Relaxed structures: F-43m AlP(110) on Cmm2 V2MoO8(010)

2 cells of AlP(110) on 3 of V2MoO8(010), with [1-10] along [001]; the film is strained by +3.5% and +0.3% in the plane and −0.6% along its normal. The learned potential PET-MAD placed the film on the substrate, for up to three pairs of terminations. DFT then relaxed up to 6 Å on each side of the interface, with the rest of the substrate held and the rest of the film rigid, and the same atoms of each slab alone.

The interface (20 Al, 9 Mo, 72 O, 20 P and 18 V atoms), relaxed in r2SCAN+rVV10:
139
Lattice="0 3.9991 0 -10.9626 0 0 0 0 60.48" pbc="T T F"
O -9.259 3.449 7.1
O -5.604 3.449 7.1
O -1.95 3.449 7.1
O -7.374 1.367 7.267
O -3.72 1.367 7.267
O -0.066 1.367 7.267
V -10.895 3.779 7.504
V -7.241 3.779 7.504
V -3.586 3.779 7.504
O -7.309 3.598 9.239
O -3.655 3.598 9.239
O -0.001 3.598 9.239
O -7.394 1.61 11.11
O -3.74 1.61 11.11
O -0.086 1.61 11.11
O -9.191 3.528 11.117
O -5.537 3.528 11.117
O -1.883 3.528 11.117
Mo -7.438 3.913 11.109
Mo -3.784 3.913 11.109
Mo -0.13 3.913 11.109
O -7.308 3.604 12.975
O -3.654 3.604 12.975
O 0 3.604 12.975
O -7.308 1.577 14.7
O -3.654 1.577 14.7
O 0 1.577 14.7
V -7.308 3.973 14.708
V -3.654 3.973 14.708
V 0 3.973 14.708
O -9.136 3.65 15.11
O -5.481 3.65 15.11
O -1.827 3.65 15.11
O -7.308 3.65 16.687
O -3.654 3.65 16.687
O 0 3.65 16.687
O -9.136 1.577 17.097
O -5.481 1.577 17.097
O -1.827 1.577 17.097
V -9.136 3.973 17.089
V -5.481 3.973 17.089
V -1.827 3.973 17.089
O -9.136 3.604 18.821
O -5.481 3.604 18.821
O -1.827 3.604 18.821
O -9.136 1.603 20.698
O -5.481 1.603 20.698
O -1.827 1.603 20.698
O -7.308 3.535 20.698
O -3.654 3.535 20.698
O 0 3.535 20.698
Mo -9.136 3.897 20.698
Mo -5.481 3.897 20.698
Mo -1.827 3.897 20.698
O -9.136 3.604 22.575
O -5.481 3.604 22.575
O -1.827 3.604 22.575
O -9.136 1.577 24.299
O -5.481 1.577 24.299
O -1.827 1.577 24.299
V -9.136 3.973 24.307
V -5.481 3.973 24.307
V -1.827 3.973 24.307
O -7.308 3.65 24.709
O -3.654 3.65 24.709
O 0 3.65 24.709
O -9.136 3.65 26.286
O -5.481 3.65 26.286
O -1.827 3.65 26.286
O -7.308 1.577 26.696
O -3.654 1.577 26.696
O 0 1.577 26.696
V -7.308 3.973 26.688
V -3.654 3.973 26.688
V 0 3.973 26.688
O -7.308 3.604 28.42
O -3.654 3.604 28.42
O 0 3.604 28.42
Mo -0.003 3.831 30.221
O -3.667 1.548 30.33
O -5.482 3.455 30.326
Mo -7.305 3.822 30.277
Mo -3.666 3.843 30.267
O -10.961 1.535 30.354
O -7.314 1.526 30.351
O -9.144 3.458 30.358
O -1.828 3.471 30.391
O -10.882 3.477 32.299
O -7.256 3.505 32.286
O -3.785 3.65 32.343
O -2.006 1.529 32.778
V -2.926 0.487 33.536
V -10.803 3.391 33.902
V -7.52 3.849 33.923
O -7.349 1.466 34.072
O -10.761 1.52 34.373
O -9.131 3.529 34.526
O -3.909 1.36 34.682
O -1.69 3.516 34.694
Al -5.054 1.436 35.978
P -6.275 3.441 36.014
Al -10.744 1.504 36.134
P -1.114 3.527 36.267
Al -7.805 3.492 37.802
P -9.161 1.497 37.857
P -3.819 1.502 38.023
Al -2.579 3.502 38.119
Al -10.575 1.496 39.805
P -6.54 3.5 39.839
P -0.961 3.495 39.844
Al -5.223 1.5 39.893
P -9.237 1.498 41.766
P -3.756 1.498 41.766
Al -7.896 3.497 41.766
Al -2.415 3.497 41.766
Al -10.637 1.498 43.685
Al -5.156 1.498 43.685
P -6.496 3.497 43.686
P -1.015 3.497 43.686
P -9.237 1.498 45.605
P -3.756 1.498 45.605
Al -7.896 3.497 45.605
Al -2.415 3.497 45.605
Al -10.637 1.498 47.525
Al -5.156 1.498 47.525
P -6.496 3.497 47.525
P -1.015 3.497 47.525
Al -7.908 3.499 49.422
Al -2.426 3.499 49.422
P -9.261 1.499 49.457
P -3.78 1.499 49.457
Al -10.641 1.496 51.431
Al -5.16 1.496 51.431
P -6.497 3.496 51.358
P -1.015 3.496 51.358
Al -8.3 3.501 52.847
Al -2.818 3.501 52.847
P -9.372 1.498 53.423
P -3.891 1.498 53.423

The strained slab of F-43m AlP(110) alone (20 Al and 20 P atoms), relaxed in r2SCAN+rVV10:
40
Lattice="0 3.9991 0 -10.9626 0 0 0 0 30.72" pbc="T T F"
P -6.648 3.515 6.582
P -1.166 3.515 6.582
Al -5.577 1.518 7.159
Al -0.095 1.518 7.159
P -9.255 1.516 8.649
P -3.774 1.516 8.649
Al -7.918 3.515 8.575
Al -2.436 3.515 8.574
P -6.539 3.518 10.549
P -1.058 3.518 10.549
Al -10.668 1.518 10.584
Al -5.187 1.518 10.584
P -9.256 1.516 12.481
P -3.775 1.516 12.481
Al -7.915 3.516 12.481
Al -2.434 3.516 12.481
Al -10.656 1.516 14.4
Al -5.175 1.516 14.4
P -6.516 3.515 14.401
P -1.034 3.515 14.401
P -9.256 1.516 16.32
P -3.775 1.516 16.32
Al -7.915 3.516 16.32
Al -2.434 3.516 16.32
Al -10.656 1.516 18.24
Al -5.175 1.516 18.24
P -6.516 3.515 18.24
P -1.034 3.515 18.24
Al -7.927 3.517 20.137
Al -2.446 3.517 20.137
P -9.281 1.518 20.172
P -3.799 1.518 20.172
Al -10.66 1.515 22.146
Al -5.179 1.515 22.146
P -6.516 3.515 22.073
P -1.035 3.515 22.073
Al -8.319 3.519 23.562
Al -2.838 3.519 23.562
P -9.391 1.517 24.139
P -3.91 1.517 24.139
